Relaxed structures from a DFT study of randomly placed interstitial O atoms in Ru (P63/mmc); 6.2 per 100 lattice sites

They can include metastable forms, forms that only their symmetry keeps from distorting, and reference structures, such as a clean host or a free molecule. Many lattices were held, and may come from another functional. Learned potentials proposed many of the starting structures, and made any amorphous part.

A periodic cell (12 O and 192 Ru atoms), relaxed in PBEsol with the lattice free:
204
Lattice="5.4253 -9.391 -8.6922 10.8681 0.013 8.689 -5.4511 -9.4095 8.6963" pbc="T T T"
Ru 5.413 -10.946 -5.369
Ru 4.051 -8.586 -5.384
Ru 6.758 -8.579 -5.389
Ru 5.375 -12.5 -3.278
Ru 4.054 -10.171 -3.271
Ru 6.749 -10.139 -3.263
Ru 2.69 -7.829 -3.264
Ru 5.377 -7.818 -3.278
Ru 8.128 -7.817 -3.304
Ru 4.031 -5.469 -3.318
Ru 2.701 -12.531 -3.233
Ru 9.492 -10.147 -3.24
Ru 6.612 -13.397 -1.212
Ru 8.112 -10.741 -1.178
Ru 5.222 -6.326 -1.24
Ru 8.264 -6.291 -1.223
Ru 3.897 -4.001 -1.191
Ru 2.675 -15.651 -1.107
Ru 1.337 -13.324 -1.075
Ru 4.045 -13.299 -1.125
Ru 2.695 -10.968 -1.105
Ru 5.385 -10.947 -1.131
Ru 1.341 -8.611 -1.087
Ru 4.043 -8.602 -1.122
Ru 9.472 -8.569 -1.061
Ru 6.746 -8.536 -1.137
Ru 2.669 -6.26 -1.061
Ru 10.849 -10.989 -1.038
Ru 12.218 -8.582 -1.02
Ru 1.376 -3.911 -0.704
O 8.111 -12.505 -0.355
O 6.713 -5.444 -0.415
O 0.003 -1.552 0.465
Ru 6.61 -10.038 0.927
Ru 4.053 -14.882 1.025
Ru 6.688 -14.946 1.01
Ru 2.702 -12.537 1.023
Ru 5.36 -12.523 1.039
Ru 1.35 -10.168 1.024
Ru 4.055 -10.177 1.032
Ru 9.636 -10.067 0.999
Ru -0.035 -17.234 1.119
Ru 1.327 -14.866 1.064
Ru 0.006 -12.533 1.051
Ru 10.916 -12.521 1.13
Ru 12.201 -10.211 1.117
Ru 0 -7.819 1.076
Ru 2.704 -7.822 1.076
Ru 5.4 -7.771 1.107
Ru 8.141 -7.802 1.105
Ru 10.806 -7.786 1.099
Ru 13.602 -7.794 1.095
Ru 4.039 -5.478 1.135
Ru 9.483 -5.483 1.098
Ru 2.535 -17.118 1.219
Ru 1.343 -5.542 1.165
Ru 2.747 -3.13 1.225
Ru 14.775 -10.075 1.265
Ru -0.029 -3.285 1.305
Ru 1.523 -0.687 1.259
Ru 8.143 -12.93 1.472
Ru 6.785 -5.483 1.491
Ru 5.416 -3.159 1.512
O 8.1 -10.966 1.726
Ru 2.704 -10.977 3.14
Ru 5.386 -15.75 3.235
Ru 6.468 -13.528 3.184
Ru -1.316 -13.334 3.2
Ru 1.344 -13.315 3.21
Ru 4.002 -13.318 3.167
Ru 0.038 -10.957 3.168
Ru 5.437 -10.965 3.189
Ru -1.358 -8.593 3.208
Ru 1.337 -8.617 3.17
Ru 4.072 -8.614 3.189
Ru 6.754 -8.573 3.228
Ru -0.036 -6.254 3.239
Ru 2.705 -6.24 3.24
Ru 9.419 -3.927 3.246
Ru 4.029 -18.033 3.296
Ru -0.041 -15.67 3.259
Ru 8.153 -15.68 3.262
Ru 2.682 -15.638 3.258
Ru 9.805 -13.514 3.266
Ru 12.274 -13.273 3.301
Ru 13.538 -10.957 3.321
Ru 10.869 -10.95 3.307
Ru 9.532 -8.578 3.297
Ru 12.194 -8.602 3.297
Ru 5.361 -6.259 3.325
Ru 10.809 -6.268 3.288
Ru 13.602 -6.279 3.266
Ru -1.388 -3.946 3.307
Ru 1.355 -3.92 3.342
Ru 8.189 -6.291 3.36
Ru 4.005 -3.948 3.397
Ru 6.812 -3.894 3.424
Ru 2.714 -1.579 3.364
Ru 5.455 -1.522 3.37
O 8.115 -12.57 3.553
Ru 8.138 -10.633 3.671
O 6.785 -18.006 4.84
Ru -2.507 -12.401 5.231
Ru 4.072 -10.355 5.23
Ru 1.321 -14.899 5.342
Ru 0.014 -12.515 5.291
Ru 2.758 -12.489 5.294
Ru 5.375 -12.513 5.335
Ru -1.281 -10.22 5.25
Ru 1.393 -10.157 5.317
Ru 0.038 -7.791 5.298
Ru -2.777 -7.728 5.329
Ru 2.557 -7.74 5.254
Ru 5.576 -7.731 5.33
Ru 12.197 -5.589 5.307
Ru 6.777 -14.956 5.392
Ru 4.068 -14.856 5.389
Ru 12.221 -14.862 5.434
Ru -1.375 -5.47 5.423
Ru 1.339 -5.503 5.399
Ru 10.633 -3.33 5.372
Ru 9.516 -14.89 5.493
Ru 8.235 -12.494 5.535
Ru 10.908 -12.495 5.478
Ru 12.21 -10.161 5.467
Ru 6.674 -10.102 5.52
Ru 9.607 -10.102 5.548
Ru 8.13 -7.864 5.476
Ru 10.862 -7.802 5.47
Ru 4.05 -5.513 5.461
Ru 6.774 -5.485 5.483
Ru 9.435 -5.523 5.495
Ru 2.695 -3.118 5.484
Ru 5.406 -3.137 5.481
Ru 8.119 -3.132 5.508
Ru 5.241 -17.133 5.573
Ru 8.304 -17.111 5.613
Ru 6.77 -0.965 5.623
O 4.049 -8.627 6.063
O 12.343 -3.82 6.087
Ru 6.769 -13.309 7.236
Ru -1.372 -8.628 7.152
Ru 1.522 -13.192 7.311
Ru 10.915 -1.558 7.279
Ru 0.02 -10.824 7.409
Ru 4.067 -13.279 7.546
Ru 1.341 -8.623 7.545
Ru -0.01 -6.297 7.542
Ru 4.207 -4.017 7.542
Ru 10.87 -15.662 7.636
Ru 5.421 -15.601 7.616
Ru 8.124 -15.642 7.645
Ru 9.535 -13.294 7.587
Ru -2.674 -10.994 7.636
Ru 5.41 -10.974 7.585
Ru 10.879 -10.954 7.615
Ru 2.744 -10.944 7.578
Ru 8.159 -10.927 7.59
Ru -4.064 -8.571 7.613
Ru 6.787 -8.606 7.644
Ru 9.513 -8.581 7.621
Ru 2.694 -6.274 7.608
Ru 8.142 -6.27 7.649
Ru 10.846 -6.26 7.631
Ru 9.512 -18.008 7.673
Ru 5.444 -6.285 7.66
Ru 6.796 -3.918 7.668
Ru 9.509 -3.945 7.655
Ru 8.155 -1.566 7.688
Ru 4.088 -8.611 7.949
O -0.028 -12.561 8.291
O -1.46 -8.687 9.049
O 6.8 -13.334 9.123
Ru 1.322 -10.26 9.729
Ru 6.82 -10.166 9.708
Ru 9.515 -10.148 9.735
Ru 9.489 -14.882 9.757
Ru 2.66 -12.551 9.754
Ru 5.234 -12.514 9.847
Ru 3.996 -10.221 9.785
Ru 0.053 -7.798 9.799
Ru 2.688 -7.798 9.761
Ru 5.503 -7.834 9.836
Ru 8.151 -7.84 9.781
Ru 4.137 -5.574 9.775
Ru 6.783 -5.489 9.806
Ru 9.492 -5.483 9.79
Ru 8.148 -3.129 9.82
Ru 6.758 -15.064 9.936
Ru 8.319 -12.43 9.863
Ru -1.362 -10.391 9.962
Ru 5.433 -10.917 11.648
Ru 1.375 -8.654 11.64
Ru 6.792 -13.306 11.919
Ru 8.171 -10.9 11.861
Ru 4.067 -8.608 11.923
Ru 6.819 -8.631 11.916
Ru 8.157 -6.249 11.928
Ru 2.672 -10.988 11.962
Ru 5.441 -6.358 11.971
O 5.505 -10.874 13.535
Ru 5.442 -7.853 14.143
Ru 3.868 -10.073 14.233
Ru 7.082 -10.007 14.212

A periodic cell (12 O and 192 Ru atoms), relaxed in PBEsol with the lattice free:
204
Lattice="-8.1364 9.3854 -4.3703 -2.7119 4.6851 13.0939 10.8416 9.3775 -0.0039" pbc="T T T"
Ru -6.779 8.601 -3.304
Ru -5.416 10.963 -3.3
Ru -4.07 13.308 -3.274
Ru -1.353 13.293 -3.265
Ru 1.348 17.971 -3.282
Ru -2.771 10.992 -3.187
Ru -0.14 15.718 -3.151
Ru 1.356 13.116 -3.146
Ru 2.867 15.731 -3.144
Ru -6.74 10.146 -1.208
Ru -5.433 12.512 -1.156
Ru -5.443 7.823 -1.077
Ru 0.002 7.921 -1.123
Ru -4.095 10.158 -1.146
Ru -1.335 10.165 -1.112
Ru 1.377 10.164 -1.054
Ru -0.004 12.515 -1.083
Ru 2.698 12.491 -1.055
Ru -2.722 12.554 -1.134
Ru -1.361 14.861 -1.087
Ru 1.341 14.874 -1.057
Ru -0.008 17.223 -1.08
Ru 2.706 17.226 -1.105
Ru -1.372 5.402 -1.042
Ru -4.098 5.471 -0.961
Ru -2.717 7.869 -1.037
Ru 6.782 10.12 -1.038
Ru 5.429 12.499 -1.011
Ru 8.142 12.463 -1.027
Ru 4.059 14.872 -1.036
Ru 2.555 7.72 -0.935
Ru 4.068 10.326 -0.909
Ru 0.019 6.26 0.727
Ru -8.146 10.953 0.675
Ru -2.694 10.943 0.892
Ru -5.475 10.964 0.943
Ru -6.798 8.63 1.012
Ru -4.08 8.572 0.977
Ru -1.352 8.613 1.02
Ru -4.141 13.331 0.978
Ru -1.311 13.334 0.961
Ru 1.344 17.991 1.032
Ru -0.008 1.558 1.088
Ru -1.364 3.897 1.087
Ru 1.364 3.909 1.073
Ru -2.685 6.239 1.08
Ru 2.706 6.229 1.122
Ru 5.427 6.219 1.125
Ru 1.348 8.626 1.085
Ru 6.809 8.607 1.149
Ru 0.014 10.948 1.055
Ru 8.119 10.936 1.136
Ru 2.7 10.968 1.125
Ru 5.435 10.958 1.14
Ru -6.799 13.262 1.056
Ru 1.363 13.302 1.059
Ru 4.061 13.27 1.09
Ru 6.785 13.253 1.097
Ru 5.399 15.648 1.066
Ru -2.706 15.652 1.053
Ru -0.011 15.654 1.057
Ru 2.683 15.658 1.056
Ru -1.354 17.988 1.07
Ru 4.069 8.597 1.159
O -0.005 6.198 2.603
O -8.143 10.961 2.566
Ru -4.065 10.184 2.848
Ru -2.72 12.535 2.796
Ru -5.402 7.991 3.111
Ru -1.425 10.192 3.099
Ru -0.01 12.585 3.136
Ru 3.908 14.773 3.126
Ru -0.004 3.188 3.196
Ru -3.954 5.369 3.155
Ru -2.773 7.8 3.164
Ru 1.445 10.132 3.187
Ru 9.434 10.124 3.193
Ru -5.444 12.51 3.209
Ru -1.357 14.834 3.171
Ru -4.062 14.87 3.165
Ru 1.343 14.865 3.23
Ru -2.713 17.211 3.201
Ru 0.009 17.179 3.208
Ru 2.712 17.212 3.226
Ru 4.079 5.488 3.272
Ru 2.722 7.824 3.259
Ru 5.426 7.821 3.289
Ru 0.046 7.965 3.301
Ru -6.617 10.1 3.34
Ru 4.074 10.173 3.271
Ru 6.771 10.155 3.293
Ru 2.716 12.516 3.262
Ru 5.411 12.499 3.298
Ru 8.116 12.49 3.293
Ru 1.179 19.458 3.334
Ru -1.51 5.375 3.44
Ru 1.519 5.387 3.408
Ru -8.162 12.686 3.398
O 5.402 15.638 3.966
O -2.7 12.398 4.688
O -4.018 10.209 4.78
Ru 0.063 10.952 5.006
Ru -1.382 8.56 5.097
Ru -5.607 15.746 5.308
Ru -2.547 15.717 5.273
Ru -1.359 17.925 5.331
Ru 1.41 8.606 5.41
Ru 4.07 8.602 5.439
Ru -8.18 10.938 5.439
Ru 2.731 10.935 5.407
Ru 8.115 10.933 5.423
Ru -4.236 13.288 5.394
Ru 1.346 13.281 5.395
Ru -0.003 15.619 5.391
Ru 2.709 15.554 5.38
Ru 1.298 17.976 5.364
Ru 4.118 17.953 5.4
Ru 0.004 20.368 5.384
Ru -1.36 3.879 5.472
Ru -2.75 6.24 5.534
Ru 0.003 6.245 5.49
Ru 2.723 6.281 5.465
Ru 5.425 10.938 5.451
Ru -9.54 13.313 5.491
Ru -6.821 13.312 5.462
Ru 4.067 13.279 5.477
Ru 6.771 13.273 5.499
Ru -1.243 13.358 5.527
Ru -4.064 17.973 5.455
Ru -4.077 8.423 5.617
Ru -5.583 11.039 5.575
Ru -2.413 10.794 5.697
Ru 5.424 15.605 5.868
O -4.077 15.025 6.171
O 0.036 10.829 6.904
O -1.299 8.554 7.008
Ru -1.382 19.524 7.226
Ru 2.667 17.168 7.253
Ru -6.997 10.054 7.519
Ru 1.341 14.887 7.539
Ru 1.341 5.434 7.596
Ru 2.754 7.855 7.589
Ru -3.96 10.071 7.64
Ru 4.065 10.145 7.605
Ru 6.774 10.172 7.603
Ru -8.158 12.504 7.649
Ru 2.758 12.468 7.568
Ru 5.408 12.494 7.638
Ru 8.118 12.509 7.635
Ru -5.442 12.748 7.579
Ru -2.684 17.193 7.633
Ru -0.029 17.183 7.559
Ru 1.308 19.548 7.57
Ru 0.004 21.865 7.615
Ru -1.373 5.465 7.676
Ru -0.022 12.601 7.694
Ru 3.987 14.797 7.697
Ru -6.794 14.878 7.663
Ru -1.363 14.884 7.668
Ru -5.426 17.209 7.674
Ru 0.204 7.705 7.825
Ru -5.462 7.868 7.754
Ru 1.526 10.063 7.803
Ru -2.745 12.534 7.752
Ru 6.818 14.791 7.756
Ru -2.852 7.715 7.857
Ru -1.453 10.225 8.008
Ru -4.075 14.904 8.06
O -5.509 10.972 8.328
O -1.342 19.541 9.121
O 2.691 17.2 9.156
Ru 1.407 13.295 9.495
Ru 5.371 10.946 9.732
Ru -8.142 10.94 9.846
Ru 2.745 10.929 9.835
Ru -1.327 13.303 9.831
Ru 4.08 13.265 9.813
Ru 0.008 15.634 9.814
Ru -2.739 6.214 9.9
Ru -0.041 6.236 9.913
Ru -1.358 8.541 9.944
Ru -4.1 8.567 9.916
Ru 1.383 8.627 9.933
Ru -2.765 10.977 9.946
Ru 0.04 10.978 9.921
Ru -4.094 13.245 9.919
Ru -6.796 13.293 9.851
Ru 6.757 13.258 9.859
Ru 5.398 15.605 9.883
Ru -2.652 15.653 9.908
Ru 2.718 15.451 9.96
Ru 4.181 18.049 10.036
Ru 1.198 18.066 9.977
Ru -5.444 10.946 10.216
O 1.364 13.264 11.39
Ru -1.369 5.455 12.049
Ru 0.002 7.816 12.037
Ru -1.295 10.104 11.966
Ru 4.075 10.139 11.995
Ru 5.42 12.496 12.009
Ru 6.763 14.821 12.043
Ru -2.72 7.778 12.05
Ru 1.376 10.161 12.056
Ru 2.881 12.4 12.181

A periodic cell (12 O and 192 Ru atoms), relaxed in PBEsol with the lattice free:
204
Lattice="1.3643 -2.3427 13.0545 -12.2127 -7.0208 -0.0058 6.817 -11.7602 -4.3595" pbc="T T T"
Ru -5.375 -17.215 -3.293
Ru -2.668 -17.213 -3.317
Ru -1.346 -14.892 -3.312
Ru 1.355 -14.905 -3.303
Ru -0.009 -12.545 -3.287
Ru 5.477 -12.525 -3.256
Ru 2.736 -12.609 -3.238
Ru 4.209 -10.127 -3.222
O -4.013 -14.848 -1.8
Ru 0.275 -6.384 -1.251
Ru 1.323 -13.367 -1.214
Ru 4.12 -13.343 -1.198
Ru 0.003 -10.974 -1.159
Ru 2.752 -10.916 -1.241
Ru -1.307 -8.576 -1.152
Ru 1.412 -8.602 -1.154
Ru -2.859 -6.341 -1.204
Ru 1.612 -4.045 -1.181
Ru -4.004 -17.992 -1.114
Ru 0.004 -15.654 -1.125
Ru -6.723 -13.278 -1.107
Ru -1.359 -13.332 -1.135
Ru -5.412 -10.956 -1.103
Ru -2.697 -10.983 -1.142
Ru 5.5 -10.977 -1.137
Ru -8.087 -10.939 -1.105
Ru -6.908 -8.656 -1.11
Ru -3.942 -8.712 -1.123
Ru 4.131 -8.567 -1.141
Ru 2.802 -6.282 -1.091
Ru -5.534 -15.704 -1.013
Ru -2.537 -15.747 -0.972
Ru -4.053 -13.12 -0.98
O -1.242 -5.559 -0.45
O 0.003 -3.228 -0.468
Ru 2.721 -12.523 0.646
Ru -5.418 -7.804 0.649
Ru 5.441 -12.751 0.937
Ru 0.011 -12.728 0.905
Ru -1.467 -10.092 0.934
Ru 1.513 -10.063 0.876
Ru 3.967 -10.065 0.885
Ru -5.256 -17.151 0.992
Ru -4.04 -10.202 1.049
Ru -2.699 -7.841 1.011
Ru -6.823 -5.457 1.049
Ru -4.133 -5.442 1.028
Ru -2.688 -17.251 1.108
Ru -4.048 -14.852 1.115
Ru -1.337 -14.864 1.098
Ru 1.387 -14.876 1.05
Ru -6.766 -14.832 1.083
Ru -8.092 -12.49 1.081
Ru -5.417 -12.484 1.092
Ru -2.663 -12.502 1.086
Ru -9.466 -10.156 1.105
Ru -6.791 -10.163 1.056
Ru -10.836 -7.787 1.088
Ru -8.161 -7.805 1.062
Ru 0.056 -7.831 1.065
Ru 2.756 -7.813 1.075
Ru 1.437 -5.479 1.113
Ru -2.746 -3.124 1.105
Ru -1.337 -5.492 1.418
Ru 0.054 -3.108 1.419
O 0.062 -10.997 1.732
O 5.399 -11.017 1.732
O 2.711 -12.443 2.55
O -5.476 -7.794 2.539
Ru -2.94 -6.364 3.135
Ru 2.669 -15.661 3.232
Ru -2.697 -15.642 3.243
Ru -0.001 -15.639 3.236
Ru -6.735 -13.281 3.244
Ru -4.059 -13.281 3.223
Ru -8.124 -10.955 3.246
Ru -1.294 -8.633 3.188
Ru 0.219 -6.371 3.198
Ru -4.076 -3.913 3.237
Ru -4.036 -17.971 3.287
Ru -1.36 -17.992 3.261
Ru -5.395 -15.624 3.255
Ru -1.331 -13.317 3.275
Ru 6.813 -13.295 3.265
Ru -5.418 -10.963 3.264
Ru -2.686 -10.972 3.252
Ru -3.969 -8.741 3.279
Ru -9.5 -8.569 3.251
Ru 1.388 -8.625 3.256
Ru 4.136 -8.596 3.263
Ru -8.167 -6.258 3.26
Ru 2.776 -6.27 3.263
Ru 1.42 -3.945 3.324
Ru -1.386 -3.736 3.258
Ru 0.029 -1.507 3.295
Ru 1.214 -13.401 3.369
Ru 4.211 -13.365 3.389
Ru 2.769 -10.721 3.407
Ru -6.95 -8.685 3.364
Ru -5.481 -6.058 3.372
Ru 0.043 -10.959 3.634
Ru 5.484 -10.893 3.614
O -1.378 -5.549 3.923
Ru -2.652 -7.856 5.127
Ru 4.06 -15.075 5.333
Ru -4.016 -19.573 5.413
Ru -2.687 -17.205 5.411
Ru 0.011 -17.205 5.419
Ru -1.337 -14.873 5.414
Ru -6.734 -14.842 5.409
Ru -4.044 -14.831 5.404
Ru -8.086 -12.502 5.383
Ru -5.398 -12.522 5.405
Ru -2.698 -12.546 5.385
Ru 5.626 -12.464 5.424
Ru 2.571 -12.435 5.373
Ru -6.8 -10.181 5.413
Ru -4.05 -10.189 5.383
Ru -9.486 -10.139 5.409
Ru -10.861 -7.786 5.429
Ru -8.179 -7.79 5.441
Ru -5.479 -7.78 5.423
Ru 0.016 -7.838 5.422
Ru 2.764 -7.844 5.419
Ru 1.4 -5.505 5.439
Ru 0.009 -3.109 5.449
Ru -5.335 -17.143 5.496
Ru 1.35 -14.885 5.453
Ru -0.004 -12.599 5.517
Ru -1.347 -10.135 5.451
Ru 1.445 -10.107 5.522
Ru 4.095 -10.138 5.526
Ru -4.083 -5.476 5.46
Ru -6.815 -5.44 5.455
Ru -2.77 -3.112 5.465
Ru -1.395 -5.474 5.798
O 4.078 -13.34 6.141
O -2.621 -7.916 7.017
Ru -4.081 -18.026 7.526
Ru -1.283 -18.018 7.507
Ru -2.688 -15.582 7.505
Ru -2.469 -11.099 7.46
Ru -5.544 -11.005 7.493
Ru 2.944 -6.364 7.465
Ru 1.358 -3.719 7.478
Ru 0.024 -15.653 7.593
Ru 2.717 -15.661 7.65
Ru -5.377 -15.614 7.591
Ru -6.729 -13.284 7.588
Ru -4.031 -13.289 7.573
Ru -1.332 -13.345 7.601
Ru 1.393 -13.332 7.628
Ru 6.841 -13.308 7.635
Ru 0.084 -10.986 7.615
Ru 2.782 -10.965 7.638
Ru -8.144 -10.928 7.582
Ru 5.492 -10.941 7.648
Ru -9.509 -8.574 7.604
Ru -6.882 -8.561 7.56
Ru 1.43 -8.603 7.619
Ru 4.147 -8.626 7.607
Ru -4.364 -8.469 7.628
Ru -0.119 -6.38 7.61
Ru -5.529 -6.207 7.601
Ru -1.355 -3.841 7.655
Ru -1.101 -8.767 7.772
Ru -2.823 -6.136 7.761
Ru 4.111 -13.287 8.021
O 1.441 -5.471 8.249
O -3.952 -10.244 8.273
Ru -2.671 -17.203 9.364
Ru -5.365 -17.182 9.73
Ru -1.336 -14.867 9.728
Ru -4.02 -14.839 9.741
Ru 1.428 -10.198 9.739
Ru -6.711 -14.85 9.765
Ru -8.069 -12.501 9.766
Ru -5.394 -12.519 9.774
Ru -2.682 -12.547 9.786
Ru 0.025 -12.543 9.78
Ru 2.671 -12.495 9.833
Ru -6.803 -10.156 9.769
Ru -1.316 -10.247 9.795
Ru 4.143 -10.174 9.754
Ru -9.482 -10.128 9.776
Ru 0.059 -7.874 9.818
Ru -8.158 -7.809 9.762
Ru -5.518 -7.79 9.799
Ru -2.751 -7.803 9.802
Ru 2.825 -7.84 9.751
Ru -4.167 -5.446 9.811
Ru -1.403 -5.428 9.779
Ru 0.007 -3.087 9.806
Ru 1.385 -5.473 10.116
Ru -4.047 -10.177 10.157
Ru -0.313 -6.198 11.814
Ru -8.142 -10.929 11.948
Ru -6.822 -8.594 11.943
Ru -4.123 -8.43 11.923
Ru -2.797 -6.188 11.921
Ru 1.358 -3.712 11.918
Ru -9.481 -8.58 11.953
Ru -5.493 -6.231 11.952
Ru -1.38 -3.868 11.988
